Relaxed surfaces of Cu3Pd4 (C2/m)

Miller indices refer to the conventional cell with roughly a = 8.5 Å, b = 3.7 Å, c = 6.0 Å, beta = 96.8°. A slab's termination, or an adsorbate's site, needn't be the most stable one. Unless it was free, the lattice is the bulk crystal's, which may come from another functional.

A (31-1) slab (15 Cu and 20 Pd atoms), relaxed in r2SCAN:
35
Lattice="7.0362 0 0 -3.4093 6.1814 0 0 0 23.1003" pbc="T T F"
Pd 2.485 0.923 7.131
Pd 5.054 1.758 7.17
Cu 0.546 2.669 7.248
Pd -1.466 4.389 7.188
Pd 1.122 5.242 7.184
Cu 3.096 3.536 7.256
Cu -3.405 6.177 7.252
Cu 4.076 0.603 9.337
Pd -0.463 1.524 9.342
Pd 2.096 2.391 9.364
Cu 4.636 3.271 9.356
Cu 0.119 4.148 9.352
Pd 2.639 5.003 9.392
Pd -1.835 5.881 9.406
Pd 3.66 2.13 11.502
Pd -0.836 3.015 11.544
Cu 4.228 4.753 11.548
Pd 5.674 0.311 11.598
Cu 1.149 1.221 11.55
Cu 1.697 3.87 11.552
Pd -0.276 5.608 11.556
Pd 0.202 0.05 13.737
Pd 0.724 2.742 13.694
Pd 3.286 3.619 13.709
Cu -1.23 4.475 13.748
Cu 1.289 5.352 13.745
Pd 2.761 0.917 13.758
Cu 5.259 1.838 13.763
Cu 2.293 2.446 15.849
Cu 2.829 5.086 15.844
Pd 4.28 0.683 15.93
Pd 4.802 3.381 15.917
Pd 0.355 4.233 15.912
Cu -1.657 5.953 15.853
Pd -0.186 1.518 15.969

A (112) slab (15 Cu and 20 Pd atoms), relaxed in r2SCAN:
35
Lattice="4.6789 0 0 2.2507 9.2838 0 0 0 23.0721" pbc="T T F"
Pd 3.85 1.275 7.137
Cu 1.488 2.639 7.237
Pd 3.781 3.991 7.171
Pd 1.441 5.318 7.155
Cu 3.806 6.606 7.234
Cu 6.135 7.929 7.238
Pd 3.746 9.206 7.151
Cu 4.676 0.014 9.346
Cu 2.305 3.994 9.336
Cu 4.644 5.294 9.333
Pd 2.282 6.605 9.344
Pd 2.291 1.365 9.382
Pd 4.637 2.672 9.368
Pd 4.633 7.926 9.351
Cu 0.82 1.368 11.542
Cu 3.159 2.682 11.53
Pd 5.497 3.995 11.507
Pd 3.179 5.301 11.514
Cu 5.454 6.667 11.536
Pd 3.16 0.055 11.565
Pd 3.05 8.033 11.558
Cu 1.674 0.056 13.736
Pd 4.021 1.379 13.704
Pd 1.688 2.685 13.691
Cu 3.981 4.036 13.726
Pd 1.597 5.408 13.721
Pd 3.947 6.729 13.728
Cu 6.264 8.04 13.739
Cu 2.491 1.411 15.835
Cu 4.773 5.405 15.834
Cu 2.424 6.728 15.838
Pd 0.197 0.059 15.901
Pd 4.807 2.775 15.935
Pd 2.483 4.128 15.921
Pd 4.789 8.016 15.917

A (111) slab (12 Cu and 16 Pd atoms), relaxed in r2SCAN:
28
Lattice="4.6789 0 0 0.7752 7.0165 0 0 0 25.4378" pbc="T T F"
Cu 3.83 5.496 7.39
Pd 1.449 4.316 7.63
Pd 3.788 3.056 7.966
Cu 1.488 1.838 8.423
Pd 3.84 0.516 8.714
Pd 2.247 6.328 9.178
Cu 4.647 5.031 9.664
Cu 2.321 3.798 10.037
Pd 4.645 2.526 10.466
Pd 2.295 1.298 10.863
Cu 5.445 7.014 11.26
Pd 3.158 5.718 11.678
Pd 0.806 4.469 12.096
Cu 3.151 3.236 12.51
Cu 0.827 1.976 12.928
Pd 3.173 0.743 13.341
Pd 1.596 6.51 13.76
Cu 3.987 5.215 14.178
Pd 1.684 3.914 14.574
Pd 4.012 2.686 14.972
Cu 1.657 1.413 15.401
Cu 4.011 0.181 15.774
Pd 2.507 5.9 16.259
Pd 4.817 4.696 16.724
Cu 2.491 3.374 17.015
Pd 4.869 2.156 17.472
Pd 2.53 0.895 17.808
Cu 0.923 6.732 18.048

A (001) slab (9 Cu and 12 Pd atoms), relaxed in r2SCAN:
21
Lattice="3.7159 0 0 -1.8579 4.2942 0 0 0 31.3031" pbc="T T F"
Cu 1.858 3.449 7.375
Pd 1.858 0.807 7.947
Pd 0 2.54 8.8
Cu 0 0.006 9.726
Pd 1.858 1.707 10.593
Pd 0 3.46 11.427
Cu 0 0.902 12.26
Cu 1.858 2.64 13.095
Pd 1.858 0.084 13.923
Pd 0 1.845 14.764
Cu 1.858 3.531 15.652
Pd 1.858 0.923 16.539
Pd 0 2.684 17.38
Cu 0 0.128 18.208
Cu 1.858 1.866 19.043
Pd 0 3.602 19.876
Pd 0 1.061 20.71
Cu 1.858 2.762 21.577
Pd 1.858 0.229 22.503
Pd 0 1.961 23.356
Cu 1.858 3.613 23.928
